Relaxed surfaces of La3B2Si2Co4Br (I-4m2)

Miller indices refer to the conventional cell with roughly a = 3.7 Å, c = 31.0 Å. A slab's termination, or an adsorbate's site, needn't be the most stable one. Unless it was free, the lattice is the bulk crystal's, which may come from another functional.

A (001) slab (4 B, 2 Br, 8 Co, 6 La and 4 Si atoms), relaxed in r2SCAN:
24
Lattice="5.2911 0 0 0 5.2911 0 0 0 31.1072" pbc="T T F"
Br 1.323 1.323 7.961
La 0.034 0.033 10.396
La 2.611 2.612 10.396
Si 5.277 2.66 11.848
Si 2.66 5.277 11.848
Co 1.323 1.323 13.061
Co 3.968 1.323 13.077
Co 1.323 3.968 13.078
Co 3.968 3.968 13.101
B 0.005 0.006 13.798
B 2.641 2.639 13.798
La 2.637 0 15.554
La 0.009 2.646 15.554
B 2.641 2.652 17.309
B 0.005 5.285 17.309
Co 1.323 1.323 18.029
Co 3.968 1.323 18.006
Co 1.323 3.968 18.047
Co 3.968 3.968 18.03
Si 2.66 0.014 19.26
Si 5.277 2.632 19.26
La 2.611 2.679 20.711
La 0.034 5.258 20.711
Br 1.323 3.968 23.146

A (114) slab (10 B, 5 Br, 20 Co, 15 La and 10 Si atoms), relaxed in r2SCAN with the first 23 atoms held:
60
Lattice="5.2911 0 0 2.6456 16.3472 0 0 0 28.2732" pbc="T T F"
Si 2.646 0.937 12.09
Br 1.323 5.177 12.142
Si 2.646 9.416 12.194
La 5.291 2.305 12.558
B 5.291 11.264 12.826
Co 3.968 15.694 12.944
Co 6.614 15.686 12.941
La 2.646 12.922 13.393
Co 3.968 10.15 13.843
Co 6.614 10.158 13.846
B 5.291 14.58 13.961
La 2.646 7.192 14.229
Si 5.291 0.081 14.593
Br 3.968 4.32 14.645
Si 5.291 8.56 14.697
La 2.646 1.449 15.061
B 2.646 10.408 15.329
Co 3.968 14.83 15.444
Co 6.614 14.838 15.447
La 5.291 12.066 15.897
Co 3.968 9.301 16.349
Co 6.614 9.293 16.346
B 2.646 13.723 16.464
La 2.658 14.782 8.359
La 2.692 9.847 8.61
B 5.305 13.833 8.597
Co 4.074 12.319 9.07
Co 6.546 12.325 9.071
Br 3.36 6.741 9.206
B 5.298 15.459 9.243
Si 5.281 1.633 9.503
Si 5.323 10.52 9.584
La 2.618 2.892 9.765
Co 1.36 0.114 10.402
Co 3.936 0.111 10.409
B 2.662 12.196 10.397
Co 3.975 10.983 11.336
Co 6.631 10.995 11.343
La 5.297 13.709 11.259
La 5.269 8.115 11.418
B 2.649 15.463 11.481
La 5.299 6.374 16.874
Si 5.289 15.586 17.118
Si 2.65 7.694 17.235
Br 1.331 3.525 17.477
La 5.264 0.579 17.804
B 5.294 9.481 17.793
Co 3.973 13.939 17.891
Co 6.633 13.955 17.901
Co 4.062 8.342 18.761
Co 6.519 8.33 18.761
La 2.648 10.968 18.826
B 5.311 12.788 18.769
Si 2.682 14.525 19.626
La 2.616 5.742 19.658
Br 3.656 2.07 20.145
Si 5.279 7.038 20.056
Co 4.095 12.956 20.228
Co 6.527 12.973 20.233
La 5.346 15.379 20.453

A (105) slab (8 B, 4 Br, 16 Co, 12 La and 8 Si atoms), relaxed in r2SCAN with the first 18 atoms held:
48
Lattice="3.7414 0 0 -1.8707 18.0755 0 0 0 29.0797" pbc="T T F"
B 0 8.926 12.245
Co 1.871 9.547 12.62
La 1.871 6.459 12.939
Co 1.871 3.378 13.262
B 0 3.992 13.633
Br 0 15.013 13.739
La 0 11.835 14.004
Si 1.871 1.352 14.223
Co 0 8.572 14.217
Co 0 2.403 14.859
Si 1.871 9.63 14.857
La 1.871 17.222 15.076
B 0 6.99 15.446
Co 1.871 7.611 15.822
La 1.871 4.523 16.141
Co 1.871 1.442 16.464
B 0 2.056 16.835
Br 0 13.077 16.941
Si 1.871 6.065 7.842
La 0 3.828 8.537
Co 0 6.526 8.86
B 0 11.194 9.204
La 1.871 8.622 9.613
Co 1.871 11.552 9.571
Co 1.871 5.389 10.186
Br 0 16.924 10.324
La 0 13.643 10.427
B 0 5.932 10.656
Si 1.871 3.265 10.986
Co 0 10.566 11.074
La 0 1.036 11.743
Co 0 4.297 11.681
Si 1.871 11.62 11.754
Si 0 17.451 17.33
Co 0 6.658 17.388
La 0 9.916 17.374
Co 0 0.435 18.006
Si 1.871 7.666 18.067
B 0 5.043 18.455
La 1.871 15.53 18.772
Co 1.871 5.579 18.896
La 1.871 2.457 19.53
Co 0 17.592 19.52
B 1.871 17.984 19.9
Co 0 4.523 20.264
Br 0 10.452 20.375
La 0 7.417 20.553
Si 1.871 5.089 21.226

A (101) slab (6 B, 3 Br, 12 Co, 9 La and 6 Si atoms), relaxed in r2SCAN with the first 12 atoms held:
36
Lattice="3.7414 0 0 -1.8707 15.5799 0 0 0 26.2994" pbc="T T F"
Br 1.871 7.228 11.534
La 0 9.792 11.844
Co 1.871 12.455 12.166
B 0 13.167 12.253
B 1.871 1.066 12.673
Co 0 1.786 12.76
La 1.871 4.44 13.081
Si 1.871 11.003 13.875
Co 0 12.222 14.023
La 1.871 14.681 14.32
Co 1.871 1.553 14.617
Si 0 2.78 14.765
Br 1.871 9.797 5.767
La 0 11.293 7.561
La 1.871 3.931 8.644
Co 1.871 13.094 8.722
B 0 13.701 8.759
B 1.871 1.409 9.126
Co 0 2.129 9.236
Si 1.871 11.391 10.145
Co 0 12.619 10.369
La 1.871 15.152 10.58
Co 1.871 2.079 10.967
Si 0 3.322 11.102
Co 1.871 12.136 15.837
B 0 12.833 15.839
Br 1.871 6.829 15.954
La 0 9.547 16.065
B 1.871 0.526 16.239
Co 0 1.216 16.404
La 1.871 3.558 17.133
Co 0 12.135 17.581
Si 1.871 11.078 17.936
Co 1.871 0.793 18.102
La 1.871 14.211 18.284
Si 0 1.743 18.71

A (211) slab (14 B, 7 Br, 28 Co, 21 La and 14 Si atoms), relaxed in r2SCAN with the first 30 atoms held:
84
Lattice="8.366 0 0 2.5098 15.4898 0 0 0 27.1905" pbc="T T F"
Si 6.693 3.971 11.519
Co 2.51 2.737 11.585
La 6.693 0.271 11.719
Si 9.203 12.061 11.919
Co 5.02 13.287 11.852
La 9.203 5.46 12.276
Co 5.02 2.79 12.42
B 0.837 2.066 12.459
B 3.346 14.057 12.649
Co 7.529 13.341 12.687
La 3.346 10.662 12.832
Br 7.529 8.084 12.972
Si 3.346 4.062 13.189
Co 7.529 2.827 13.256
La 3.346 0.361 13.389
Co 10.039 13.377 13.523
Si 5.856 12.151 13.59
La 5.856 5.551 13.947
B 5.856 2.156 14.13
Co 1.673 2.88 14.091
B 8.366 14.147 14.319
Co 4.183 13.431 14.358
La 8.366 10.753 14.503
Br 4.183 8.174 14.643
Co 4.183 2.917 14.927
Si 8.366 4.152 14.86
La 8.366 0.452 15.06
Co 6.693 13.468 15.194
Si 2.51 12.241 15.26
La 2.51 5.641 15.617
Br 3.057 9.934 6.3
La 5.226 11.818 7.173
La 7.015 0.071 7.425
Si 5.066 2.651 7.822
La 7.722 3.972 7.939
Br 7.258 9.479 8.134
Si 7.614 13.357 8.098
Co 0.828 2.221 8.458
La 9.982 11.481 8.523
Co 3.33 13.446 8.679
Co 3.411 2.517 9.223
La 2.2 0.1 9.333
B 7.628 1.671 9.414
Co 5.956 13.26 9.513
B 10.13 14.099 9.558
Si 1.666 3.823 9.793
Co 5.914 2.494 9.924
La 4.225 5.028 10.227
Si 4.185 11.998 10.159
Co 8.39 13.435 10.217
Co 8.393 2.696 10.822
B 4.199 2.004 10.881
La 6.759 10.794 10.868
Br 2.85 7.797 11.077
Co 2.539 13.238 11.08
B 6.685 14.001 11.137
B 2.489 2.19 15.727
Co 6.667 3.03 15.706
B 5 14.258 15.948
Co 9.172 13.468 15.976
La 5.109 0.523 16.366
La 4.964 11.012 16.371
Co 0.848 2.969 16.572
Si 4.95 4.154 16.641
Br 9.066 8.211 16.743
Co 3.309 13.634 16.848
Si 7.44 12.455 17.042
B 7.519 2.202 17.248
Co 3.311 2.766 17.417
B 9.975 14.503 17.424
La 7.554 5.388 17.745
Co 5.817 13.881 17.692
Co 5.748 2.68 18.175
Co 8.259 14.1 18.321
Si 1.709 3.954 18.424
La 9.942 11.564 18.384
La 1.437 0.652 18.622
B 4.216 1.501 18.703
B 6.662 15.272 18.719
Co 8.023 3.091 18.819
Si 4.223 12.866 18.815
Co 10.537 13.771 19.097
La 4.429 4.155 19.745
Br 6.037 6.687 20.059

A (104) slab (14 B, 7 Br, 28 Co, 21 La and 14 Si atoms), relaxed in r2SCAN with the first 36 atoms held:
84
Lattice="3.7414 0 0 0 34.3643 0 0 0 28.9715" pbc="T T F"
B 0 7.458 12.039
Co 0 12.073 12.193
La 1.871 20.765 12.242
Co 0 29.262 12.197
Si 1.871 13.186 12.732
Br 1.871 0.444 12.802
La 0 26.217 12.802
Si 1.871 4.885 12.872
Co 0 5.99 13.407
Co 0 23.18 13.41
La 1.871 31.669 13.361
B 0 10.612 13.565
B 1.871 23.826 13.723
La 0 2.769 13.926
Co 1.871 11.265 13.881
Co 1.871 28.44 13.877
Si 0 29.553 14.416
La 1.871 8.221 14.486
Br 0 16.812 14.486
Si 0 21.252 14.556
La 0 13.673 15.045
Co 1.871 5.183 15.094
Co 1.871 22.358 15.091
B 1.871 26.98 15.249
B 0 5.829 15.407
Co 0 10.443 15.561
La 1.871 19.136 15.61
Co 0 27.633 15.565
Si 1.871 11.556 16.1
Si 1.871 3.255 16.24
La 0 24.588 16.17
Br 1.871 33.179 16.17
La 1.871 30.04 16.729
Co 0 4.361 16.775
Co 0 21.551 16.778
B 0 8.983 16.933
Si 0 25.374 7.777
B 1.871 30.66 8.648
La 1.871 23.196 8.677
Co 1.871 25.933 8.742
Co 0 31.043 8.984
Br 1.871 2.303 9.32
La 0 28.094 9.291
Si 1.871 7.014 9.388
La 1.871 33.195 9.662
Co 0 7.715 10.209
Co 0 24.915 10.163
La 0 4.709 10.278
B 0 12.417 10.254
Co 1.871 12.828 10.581
B 1.871 25.496 10.578
Co 1.871 30.162 10.558
La 1.871 9.892 10.865
Br 0 18.392 11.027
La 0 15.003 11.149
Si 0 31.265 11.15
Si 0 22.872 11.151
Co 1.871 6.864 11.76
Co 1.871 23.966 11.756
B 1.871 28.647 11.886
B 1.871 22.191 17.075
Co 1.871 9.588 17.222
Co 1.871 26.825 17.207
La 0 1.488 17.838
Si 0 27.897 17.787
Si 0 19.574 17.859
La 1.871 6.558 18.106
Co 1.871 3.636 18.392
Co 1.871 20.713 18.402
B 1.871 25.328 18.436
La 0 11.582 18.609
B 0 4.057 18.722
Co 0 8.715 18.769
Co 0 25.905 18.813
Br 0 15.234 19.187
Si 1.871 9.39 19.625
La 1.871 17.832 19.569
Br 1.871 30.923 19.705
La 0 22.9 19.764
Co 0 20.043 20.014
B 1.871 20.444 20.347
Co 1.871 25.026 20.293
La 1.871 27.964 20.252
Si 0 25.701 21.179

A (103) slab (6 B, 3 Br, 12 Co, 9 La and 6 Si atoms), relaxed in r2SCAN with the first 12 atoms held:
36
Lattice="3.7414 0 0 -1.8707 16.4539 0 0 0 25.2019" pbc="T T F"
Si 1.871 7.866 11.337
B 0 13.634 11.44
Br 1.871 3.441 11.722
Co 1.871 14.316 11.687
Co 0 9.021 11.756
La 1.871 0.376 12.6
La 0 5.869 12.602
La 1.871 11.349 12.601
Co 0 13.671 13.443
Co 1.871 8.39 13.517
B 0 9.064 13.762
Si 1.871 14.833 13.865
Si 1.871 9.714 7.746
Br 1.871 5.038 8.038
B 0 15.126 8.025
Co 1.871 15.609 8.321
Co 0 10.487 8.525
La 1.871 1.299 8.583
La 0 7.465 8.764
La 1.871 12.698 8.863
Co 0 15.006 9.983
Co 1.871 9.754 10.096
B 0 10.369 10.393
Si 1.871 16.18 10.439
Si 1.871 6.544 14.81
B 0 12.325 14.818
Co 1.871 12.962 15.123
Co 0 7.734 15.224
La 1.871 10.048 16.355
La 0 15.07 16.363
Br 1.871 2.429 16.661
La 0 5.012 16.715
Co 0 12.238 16.698
Co 1.871 7.276 16.898
B 0 7.7 17.187
Si 1.871 12.991 17.516

A (114) slab (10 B, 5 Br, 20 Co, 15 La and 10 Si atoms), relaxed in r2SCAN with the first 21 atoms held:
60
Lattice="5.2911 0 0 2.6456 16.3472 0 0 0 27.8871" pbc="T T F"
La 5.291 13.778 11.991
Co 3.968 11.014 12.443
Co 6.614 11.006 12.44
B 2.646 15.436 12.558
La 5.291 8.048 12.826
Si 2.646 0.937 13.19
Br 1.323 5.177 13.242
Si 2.646 9.416 13.294
La 5.291 2.305 13.658
B 5.291 11.264 13.927
Co 3.968 15.694 14.044
Co 6.614 15.686 14.041
La 2.646 12.922 14.494
Co 3.968 10.15 14.943
Co 6.614 10.158 14.946
B 5.291 14.58 15.061
La 2.646 7.192 15.329
Si 5.291 0.081 15.693
Br 3.968 4.32 15.745
Si 5.291 8.56 15.797
La 2.646 1.449 16.161
Br 6.4 7.629 7.608
La 5.366 10.475 7.602
Si 2.616 2.293 7.795
La 5.241 3.563 8.164
Si 2.694 11.473 8.216
Co 1.407 1.031 9.134
Co 3.873 1.054 9.13
La 2.646 14.777 9.283
B 5.303 13.086 9.385
Co 3.971 11.94 9.985
Co 6.631 11.926 9.965
La 2.631 8.929 10.099
B 5.292 16.263 10.134
Br 3.998 5.942 10.275
Si 5.295 1.752 10.648
Si 5.29 10.266 10.762
La 2.655 3.088 10.973
B 2.647 12.142 11.498
Co 1.312 0.173 11.578
Co 3.98 0.181 11.578
B 2.649 10.431 16.371
Co 6.627 14.845 16.53
Co 3.98 14.861 16.542
La 5.294 12.103 16.713
Co 3.99 9.459 17.406
Co 6.601 9.456 17.404
B 2.666 13.701 17.51
Si 5.329 15.317 18.291
Si 2.651 7.976 18.434
La 5.296 6.744 18.529
Br 1.012 2.895 18.632
Co 4.064 13.55 18.849
Co 6.56 13.536 18.845
B 5.301 10.279 18.858
La 2.706 16.275 19.026
B 5.305 12.084 19.317
Co 4.155 8.9 19.794
Co 6.443 8.901 19.794
La 2.659 11.16 19.788

A (102) slab (12 B, 6 Br, 24 Co, 18 La and 12 Si atoms), relaxed in r2SCAN with the first 29 atoms held:
72
Lattice="3.7414 0 0 0 31.8266 0 0 0 27.0089" pbc="T T F"
Si 0 25.586 11.457
La 1.871 2.808 11.721
Co 1.871 10.874 11.747
Co 1.871 26.78 11.745
B 0 11.571 11.916
Br 0 21.231 12.328
La 0 29.188 12.328
B 0 14.977 12.74
Co 1.871 15.682 12.91
La 1.871 23.741 12.935
Co 1.871 31.588 12.908
Si 0 0.963 13.199
Si 1.871 9.233 13.275
La 0 18.281 13.539
Co 0 10.427 13.564
Co 0 26.348 13.565
B 1.871 27.045 13.734
Br 1.871 4.878 14.146
La 1.871 12.835 14.146
B 1.871 30.451 14.558
Co 0 15.234 14.727
Co 0 31.156 14.728
La 0 7.388 14.753
Si 1.871 16.436 15.017
Si 0 24.706 15.093
La 1.871 1.928 15.357
Co 1.871 9.995 15.384
Co 1.871 25.9 15.382
B 0 10.692 15.552
Si 0 27.408 7.692
Br 0 22.838 8.214
Co 1.871 28.198 8.454
La 0 30.448 8.49
La 1.871 25.182 8.854
B 0 15.835 9.209
La 0 18.461 9.257
Si 0 1.658 9.438
Si 1.871 10.525 9.399
Co 1.871 16.417 9.435
Co 1.871 0.545 9.498
Co 0 27.384 10.029
Co 0 11.375 10.07
La 1.871 13.633 10.255
B 1.871 28.006 10.302
Br 1.871 5.961 10.492
La 0 8.485 10.785
B 1.871 31.241 11.013
Co 0 0.103 11.149
Co 0 16.13 11.144
Si 1.871 17.371 11.437
La 0 28.279 16.035
B 0 14.075 16.262
Co 1.871 14.748 16.483
Co 1.871 30.797 16.51
Si 0 0.208 16.836
Si 1.871 8.321 16.914
Co 0 9.577 17.137
La 1.871 23.335 17.128
Co 0 25.531 17.116
Br 0 20.652 17.262
B 1.871 26.074 17.31
La 0 17.079 17.443
La 1.871 12.079 18.03
B 1.871 29.52 17.985
Co 0 14.294 18.138
Co 0 30.236 18.139
Co 1.871 9.508 18.818
Si 1.871 15.161 18.835
B 0 9.967 19.059
La 0 7.303 19.235
La 1.871 31.655 19.375
Br 1.871 5.204 20.316

A (113) slab (18 B, 9 Br, 36 Co, 27 La and 18 Si atoms), relaxed in r2SCAN with the first 41 atoms held:
108
Lattice="5.2911 0 0 2.6456 31.9363 0 0 0 28.2227" pbc="T T F"
B 5.291 27.609 11.844
Si 2.646 17.256 11.919
La 2.646 8.02 12.281
La 5.291 18.657 12.278
La 2.646 29.306 12.28
Si 5.291 9.42 12.64
B 5.291 31.004 12.715
Br 3.968 5.19 12.92
Co 1.323 15.738 12.895
Co 3.968 15.73 12.893
Co 3.968 26.578 12.945
Co 6.614 26.586 12.947
B 2.646 11.312 13.125
Si 5.291 0.96 13.2
La 2.646 2.36 13.56
La 5.291 13.01 13.561
La 2.646 23.659 13.562
Si 5.291 25.06 13.921
B 2.646 14.707 13.996
Co 1.323 10.281 14.226
Co 3.968 10.289 14.228
Br 3.968 20.829 14.201
Co 3.968 31.369 14.174
Co 6.614 31.377 14.177
B 2.646 26.952 14.407
Si 5.291 16.599 14.482
La 5.291 7.362 14.843
La 2.646 17.999 14.841
La 5.291 28.649 14.842
Si 2.646 8.763 15.202
B 2.646 30.346 15.278
Br 1.323 4.532 15.483
Co 1.323 15.073 15.456
Co 3.968 15.081 15.458
Co 3.968 25.929 15.51
Co 6.614 25.921 15.508
B 5.291 10.655 15.688
Si 2.646 0.302 15.763
La 5.291 1.703 16.122
La 2.646 12.352 16.123
La 5.291 23.002 16.124
La 2.696 25.644 8.003
Co 3.872 28.064 8.036
Co 6.745 28.081 8.039
Br 3.618 22.605 8.583
Si 5.324 26.56 8.751
Si 5.282 17.791 9.118
Co 1.204 0.699 9.233
Co 4.088 0.696 9.231
Co 1.238 11.668 9.311
Co 4.091 11.685 9.313
La 5.346 9.212 9.396
La 2.62 19.105 9.404
La 5.295 30.091 9.396
B 2.662 28.366 9.492
Br 0.966 6.151 9.961
Si 2.68 10.175 10.073
B 2.647 31.57 10.285
La 5.3 2.869 10.421
Co 4.059 16.528 10.439
Co 6.523 16.533 10.435
Co 3.983 27.251 10.431
Co 6.618 27.265 10.439
Si 2.649 1.606 10.626
La 2.651 13.863 10.558
B 5.308 12.031 10.735
La 5.263 24.309 10.763
Si 2.641 25.688 11.345
Br 6.624 21.425 11.402
B 5.293 15.443 11.46
Co 1.338 0.083 11.655
Co 3.956 0.08 11.654
Co 1.345 10.964 11.714
Co 3.968 10.976 11.723
B 5.291 14.015 16.494
Si 2.648 24.419 16.553
Co 3.972 30.747 16.724
Co 6.63 30.76 16.73
Co 1.331 9.639 16.818
Co 3.969 9.633 16.818
B 5.294 26.297 16.94
La 2.648 28.06 17.025
Si 2.645 15.945 17.082
Br 6.68 20.248 17.127
La 2.643 6.805 17.644
La 5.277 17.319 17.617
Si 5.3 8.136 17.832
B 5.308 29.683 17.798
B 2.65 10.351 17.932
Co 1.333 14.317 17.982
Co 3.972 14.331 18.001
Co 3.937 25.427 18.115
Co 6.648 25.42 18.123
Br 3.578 3.553 18.413
Si 2.676 31.433 18.427
B 2.655 13.175 18.646
La 5.293 11.654 18.682
La 2.608 22.714 19.041
La 2.697 0.475 19.068
Si 5.275 23.988 19.149
Co 3.893 29.672 19.101
Co 6.722 29.684 19.104
B 2.649 26.511 19.183
Si 5.334 14.931 19.699
B 2.654 28.213 19.674
Br 3.747 18.877 19.994
La 5.3 27.301 20.003
La 2.715 16.007 20.2
